Relaxed crystal structures

Ta4Ga2C3 (P63/mmc), relaxed in r2SCAN:
{"group": "P6_3/mmc", "cell": {"a": 3.124, "c": 28.862}, "sites": [["Ta", "4f", "1/3", "2/3", 0.0463], ["Ta", "4e", 0, 0, 0.132], ["Ga", "4f", "1/3", "2/3", 0.2077], ["C", "2a", 0, 0, 0], ["C", "4f", "2/3", "1/3", 0.0908]]}

Ca2Ta6C7 (P-3m1), relaxed in r2SCAN:
{"group": "P-3m1", "cell": {"a": 3.201, "c": 21.928}, "sites": [["C", "1a", 0, 0, 0], ["Ta", "2d", "2/3", "1/3", 0.0578], ["C", "2d", "1/3", "2/3", 0.1161], ["Ta", "2c", 0, 0, 0.1746], ["C", "2d", "2/3", "1/3", 0.2321], ["Ta", "2d", "1/3", "2/3", 0.2918], ["C", "2c", 0, 0, 0.3462], ["Ca", "2d", "2/3", "1/3", 0.4169]]}

Na2Ta6C7 (P-3m1), relaxed in r2SCAN:
{"group": "P-3m1", "cell": {"a": 3.18, "c": 22.09}, "sites": [["C", "1a", 0, 0, 0], ["Ta", "2d", "2/3", "1/3", 0.0585], ["C", "2d", "1/3", "2/3", 0.1161], ["Ta", "2c", 0, 0, 0.1737], ["C", "2d", "2/3", "1/3", 0.2309], ["Ta", "2d", "1/3", "2/3", 0.2963], ["C", "2c", 0, 0, 0.3419], ["Na", "2d", "2/3", "1/3", 0.4195]]}

Yb2Ta6C7 (P-3m1), relaxed in r2SCAN:
{"group": "P-3m1", "cell": {"a": 3.194, "c": 21.6}, "sites": [["C", "1a", 0, 0, 0], ["Ta", "2d", "2/3", "1/3", 0.0585], ["C", "2d", "1/3", "2/3", 0.1183], ["Ta", "2c", 0, 0, 0.178], ["C", "2d", "2/3", "1/3", 0.2359], ["Ta", "2d", "1/3", "2/3", 0.2959], ["C", "2c", 0, 0, 0.3533], ["Yb", "2d", "2/3", "1/3", 0.4208]]}

LaTa6Mo2C8 (P-1), relaxed in r2SCAN:
{"group": "P-1", "cell": {"a": 6.22, "b": 6.285, "c": 6.77, "alpha": 74.44, "beta": 105.96, "gamma": 94.84}, "sites": [["La", "1a", 0, 0, 0], ["Ta", "2i", 0.5549, 0.1976, 0.0913], ["Mo", "2i", 0.5462, 0.1901, 0.5897], ["Ta", "2i", 0.2062, 0.4481, 0.1914], ["Ta", "2i", 0.1999, 0.4547, 0.685], ["C", "2i", 0.348, 0.1305, 0.3068], ["C", "2i", 0.3452, 0.1379, 0.8027], ["C", "2i", 0.1389, 0.658, 0.367], ["C", "2i", 0.1289, 0.6561, 0.8718]]}

TaC (I4/m), no spin, relaxed in r2SCAN:
{"group": "I4/m", "cell": {"a": 7.22, "c": 4.337}, "sites": [["Ta", "8h", 0.1306, 0.3315, 0], ["C", "8h", 0.1104, 0.3099, 0.5]]}

MoC (I4/m), no spin, relaxed in r2SCAN:
{"group": "I4/m", "cell": {"a": 6.976, "c": 4.25}, "sites": [["Mo", "8h", 0.1294, 0.3348, 0], ["C", "8h", 0.1037, 0.2948, 0.5]]}

NaTa6Ga2C5 (P3m1), relaxed in r2SCAN:
{"group": "P3m1", "cell": {"a": 3.139, "c": 22.244}, "sites": [["C", "1a", 0, 0, 0], ["Ta", "1c", "2/3", "1/3", 0.0563], ["C", "1b", "1/3", "2/3", 0.1168], ["Ta", "1a", 0, 0, 0.1758], ["C", "1c", "2/3", "1/3", 0.2337], ["Ta", "1b", "1/3", "2/3", 0.2869], ["Ga", "1a", 0, 0, 0.3877], ["Na", "1b", "1/3", "2/3", 0.4994], ["Ga", "1a", 0, 0, 0.6124], ["Ta", "1c", "2/3", "1/3", 0.713], ["C", "1b", "1/3", "2/3", 0.7663], ["Ta", "1a", 0, 0, 0.8242], ["C", "1c", "2/3", "1/3", 0.8831], ["Ta", "1b", "1/3", "2/3", 0.9436]]}

NaTa7Sn2C6 (R3m), relaxed in LDA:
{"group": "R3m", "cell": {"a": 3.136, "c": 75.097}, "sites": [["Ta", "3a", 0, 0, 0], ["C", "3a", 0, 0, 0.3503], ["Ta", "3a", 0, 0, 0.7002], ["C", "3a", 0, 0, 0.0508], ["Ta", "3a", 0, 0, 0.4013], ["C", "3a", 0, 0, 0.7515], ["Ta", "3a", 0, 0, 0.1002], ["Sn", "3a", 0, 0, 0.4651], ["Na", "3a", 0, 0, 0.1664], ["C", "3a", 0, 0, 0.6497], ["Ta", "3a", 0, 0, 0.2998], ["C", "3a", 0, 0, 0.9492], ["Ta", "3a", 0, 0, 0.5987], ["C", "3a", 0, 0, 0.2485], ["Ta", "3a", 0, 0, 0.8998], ["Sn", "3a", 0, 0, 0.5349]]}

NaTa7Sn2C6 (R3m), relaxed in r2SCAN:
{"group": "R3m", "cell": {"a": 3.174, "c": 75.989}, "sites": [["Ta", "3a", 0, 0, 0], ["C", "3a", 0, 0, 0.3503], ["Ta", "3a", 0, 0, 0.7002], ["C", "3a", 0, 0, 0.0507], ["Ta", "3a", 0, 0, 0.4012], ["C", "3a", 0, 0, 0.7514], ["Ta", "3a", 0, 0, 0.1001], ["Sn", "3a", 0, 0, 0.4649], ["Na", "3a", 0, 0, 0.1664], ["C", "3a", 0, 0, 0.6497], ["Ta", "3a", 0, 0, 0.2998], ["C", "3a", 0, 0, 0.9493], ["Ta", "3a", 0, 0, 0.5988], ["C", "3a", 0, 0, 0.2486], ["Ta", "3a", 0, 0, 0.8999], ["Sn", "3a", 0, 0, 0.5351]]}

NaTa7Sn2C6 (P-3m1), relaxed in r2SCAN:
{"group": "P-3m1", "cell": {"a": 3.174, "c": 25.295}, "sites": [["Ta", "1a", 0, 0, 0], ["C", "2d", "2/3", "1/3", 0.0509], ["Ta", "2d", "1/3", "2/3", 0.1005], ["C", "2c", 0, 0, 0.1524], ["Ta", "2d", "2/3", "1/3", 0.204], ["C", "2d", "1/3", "2/3", 0.2544], ["Ta", "2c", 0, 0, 0.3007], ["Sn", "2d", "2/3", "1/3", 0.3953], ["Na", "1b", 0, 0, 0.5]]}

NaTa7Sn2C6 (P-6m2), relaxed in r2SCAN:
{"group": "P-6m2", "cell": {"a": 3.175, "c": 50.588}, "sites": [["Sn", "1c", "1/3", "2/3", 0], ["Ta", "2g", 0, 0, 0.0468], ["C", "2i", "2/3", "1/3", 0.0697], ["Ta", "2h", "1/3", "2/3", 0.095], ["C", "2g", 0, 0, 0.1207], ["Ta", "2i", "2/3", "1/3", 0.1465], ["C", "2h", "1/3", "2/3", 0.1715], ["Ta", "2g", 0, 0, 0.1971], ["C", "2i", "2/3", "1/3", 0.2224], ["Ta", "2h", "1/3", "2/3", 0.2472], ["C", "2g", 0, 0, 0.2732], ["Ta", "2i", "2/3", "1/3", 0.2989], ["C", "2h", "1/3", "2/3", 0.3242], ["Ta", "2g", 0, 0, 0.3473], ["Sn", "2i", "2/3", "1/3", 0.3946], ["Na", "2g", 0, 0, 0.4476], ["Sn", "1d", "1/3", "2/3", 0.5]]}
